Relaxed structures from a DFT study of atomic O adsorbed on Pt(111), with a quarter layer of O in fcc hollows (2×2)

They can include metastable forms and reference structures, such as a clean host or a free molecule. Learned potentials proposed many of the starting structures, and made any amorphous part.

A slab (O5Pt64), relaxed in rev-vdW-DF2 with the first 32 atoms held:
69
Lattice="11.1835 0 0 -5.5917 9.6852 0 0 0 25.1825" pbc="T T F"
Pt 0 1.615 5.036
Pt 2.796 1.615 5.036
Pt 5.591 1.615 5.036
Pt 8.388 1.615 5.036
Pt -1.398 4.035 5.036
Pt 1.398 4.035 5.036
Pt 4.193 4.035 5.036
Pt 6.99 4.035 5.036
Pt -2.796 6.457 5.036
Pt 0 6.457 5.036
Pt 2.796 6.457 5.036
Pt 5.592 6.457 5.036
Pt -4.193 8.878 5.036
Pt -1.398 8.878 5.036
Pt 1.398 8.878 5.036
Pt 4.193 8.878 5.036
Pt 1.398 0.807 7.319
Pt 4.193 0.807 7.319
Pt 6.99 0.807 7.319
Pt 9.786 0.807 7.319
Pt 0 3.228 7.319
Pt 2.796 3.228 7.319
Pt 5.592 3.228 7.319
Pt 8.388 3.228 7.319
Pt -1.398 5.65 7.319
Pt 1.398 5.65 7.319
Pt 4.193 5.65 7.319
Pt 6.99 5.65 7.319
Pt -2.796 8.07 7.319
Pt 0 8.07 7.319
Pt 2.796 8.07 7.319
Pt 5.592 8.07 7.319
Pt 0.028 0.002 9.594
Pt 2.824 0.001 9.588
Pt -1.346 2.399 9.587
Pt 4.207 2.398 9.588
Pt -2.78 4.845 9.559
Pt 0.036 4.833 9.559
Pt 2.819 4.832 9.569
Pt 5.625 4.842 9.556
Pt 1.429 7.244 9.561
Pt -4.162 7.284 9.604
Pt 0.02 9.677 9.564
Pt 2.833 9.675 9.556
Pt 1.43 2.405 9.703
Pt 7.022 2.423 9.663
Pt -1.369 7.249 9.678
Pt 4.228 7.249 9.682
Pt -1.387 4.059 11.796
Pt 4.271 4.054 11.813
Pt 1.445 8.85 11.803
Pt 5.719 1.63 11.917
Pt 8.349 1.627 11.897
Pt 1.44 3.989 11.905
Pt 7.031 3.966 11.943
Pt -2.695 6.46 11.949
Pt -0.004 6.474 11.936
Pt 2.885 6.47 11.948
Pt 5.577 6.452 11.936
Pt -4.152 8.789 11.856
Pt -1.342 8.794 11.924
Pt 4.22 8.793 11.932
Pt -0.024 1.729 12.027
Pt 2.912 1.722 12.01
O 1.447 0.728 13.049
O 4.346 0.755 13.104
O 9.723 0.762 13.101
O 1.438 5.638 13.095
O 7.037 5.624 13.099

A slab (O5Pt64), relaxed in vdW-DF2 with the first 32 atoms held:
69
Lattice="11.6431 0 0 -5.8215 10.0832 0 0 0 26.2175" pbc="T T F"
Pt 0 1.681 5.243
Pt 2.911 1.681 5.243
Pt 5.821 1.681 5.243
Pt 8.732 1.681 5.243
Pt -1.456 4.201 5.243
Pt 1.456 4.201 5.243
Pt 4.366 4.201 5.243
Pt 7.277 4.201 5.243
Pt -2.911 6.722 5.243
Pt 0 6.722 5.243
Pt 2.911 6.722 5.243
Pt 5.821 6.722 5.243
Pt -4.366 9.243 5.243
Pt -1.456 9.243 5.243
Pt 1.456 9.243 5.243
Pt 4.366 9.243 5.243
Pt 1.456 0.84 7.62
Pt 4.366 0.84 7.62
Pt 7.277 0.84 7.62
Pt 10.188 0.84 7.62
Pt 0 3.361 7.62
Pt 2.911 3.361 7.62
Pt 5.821 3.361 7.62
Pt 8.732 3.361 7.62
Pt -1.456 5.882 7.62
Pt 1.456 5.882 7.62
Pt 4.366 5.882 7.62
Pt 7.277 5.882 7.62
Pt -2.911 8.402 7.62
Pt 0 8.402 7.62
Pt 2.911 8.402 7.62
Pt 5.821 8.402 7.62
Pt 0.037 5.037 9.944
Pt -2.902 5.054 9.945
Pt 5.868 5.051 9.942
Pt 1.494 7.534 9.949
Pt 2.965 10.076 9.94
Pt 0.049 0.048 10.011
Pt 5.836 0.002 9.951
Pt 2.934 0.052 10.005
Pt -1.389 2.5 9.991
Pt 4.373 2.504 10.002
Pt 2.942 5.037 9.956
Pt -4.327 7.613 9.997
Pt 1.494 2.525 10.138
Pt 7.317 2.51 10.066
Pt -1.428 7.559 10.055
Pt 4.424 7.559 10.065
Pt -1.463 4.233 12.261
Pt 4.504 4.236 12.282
Pt -4.303 9.192 12.325
Pt 1.52 9.198 12.26
Pt 5.981 1.682 12.446
Pt 8.698 1.682 12.418
Pt 1.521 4.16 12.376
Pt -1.422 9.144 12.389
Pt 4.451 9.145 12.402
Pt 7.337 4.066 12.478
Pt -2.772 6.754 12.464
Pt -0.029 6.776 12.467
Pt 3.063 6.778 12.485
Pt 5.808 6.753 12.465
Pt -0.013 2.001 12.833
Pt 3.063 2.005 12.85
O 1.523 0.766 13.549
O 7.345 5.847 13.527
O 1.515 5.891 13.521
O 4.537 0.741 13.577
O 10.147 0.759 13.567

A slab (O5Pt64), relaxed in RPBE with the first 32 atoms held:
69
Lattice="11.2922 0 0 -5.6461 9.7794 0 0 0 25.4275" pbc="T T F"
Pt 0 1.63 5.085
Pt 2.824 1.63 5.085
Pt 5.646 1.63 5.085
Pt 8.469 1.63 5.085
Pt -1.412 4.074 5.085
Pt 1.412 4.074 5.085
Pt 4.234 4.074 5.085
Pt 7.058 4.074 5.085
Pt -2.824 6.52 5.085
Pt 0 6.52 5.085
Pt 2.823 6.52 5.085
Pt 5.646 6.52 5.085
Pt -4.234 8.965 5.085
Pt -1.412 8.965 5.085
Pt 1.412 8.965 5.085
Pt 4.234 8.965 5.085
Pt 1.412 0.815 7.39
Pt 4.234 0.815 7.39
Pt 7.058 0.815 7.39
Pt 9.881 0.815 7.39
Pt 0 3.26 7.39
Pt 2.823 3.26 7.39
Pt 5.646 3.26 7.39
Pt 8.469 3.26 7.39
Pt -1.412 5.705 7.39
Pt 1.412 5.705 7.39
Pt 4.234 5.705 7.39
Pt 7.058 5.705 7.39
Pt -2.824 8.149 7.39
Pt 0 8.149 7.39
Pt 2.823 8.149 7.39
Pt 5.646 8.149 7.39
Pt -2.81 4.894 9.646
Pt 0.034 4.88 9.648
Pt 5.677 4.891 9.645
Pt 1.44 7.314 9.649
Pt 2.859 9.77 9.643
Pt 0.025 0.004 9.684
Pt 2.849 0.003 9.678
Pt -1.358 2.421 9.679
Pt 4.24 2.42 9.68
Pt 2.843 4.879 9.657
Pt -4.205 7.361 9.698
Pt 0.017 9.773 9.651
Pt 1.441 2.428 9.809
Pt 7.088 2.448 9.761
Pt -1.385 7.32 9.777
Pt 4.267 7.32 9.781
Pt -1.406 4.098 11.9
Pt 4.309 4.093 11.916
Pt 1.455 8.936 11.904
Pt 5.771 1.648 12.029
Pt 8.427 1.645 12.012
Pt 1.45 4.029 12.023
Pt -4.197 8.884 11.964
Pt -1.355 8.88 12.04
Pt 4.253 8.879 12.048
Pt 7.095 4.005 12.06
Pt -2.725 6.525 12.068
Pt -0.01 6.536 12.056
Pt 2.91 6.533 12.066
Pt 5.628 6.518 12.056
Pt 2.937 1.748 12.157
Pt -0.029 1.756 12.179
O 1.458 0.73 13.182
O 4.397 0.759 13.229
O 9.802 0.766 13.227
O 1.449 5.695 13.218
O 7.103 5.679 13.222
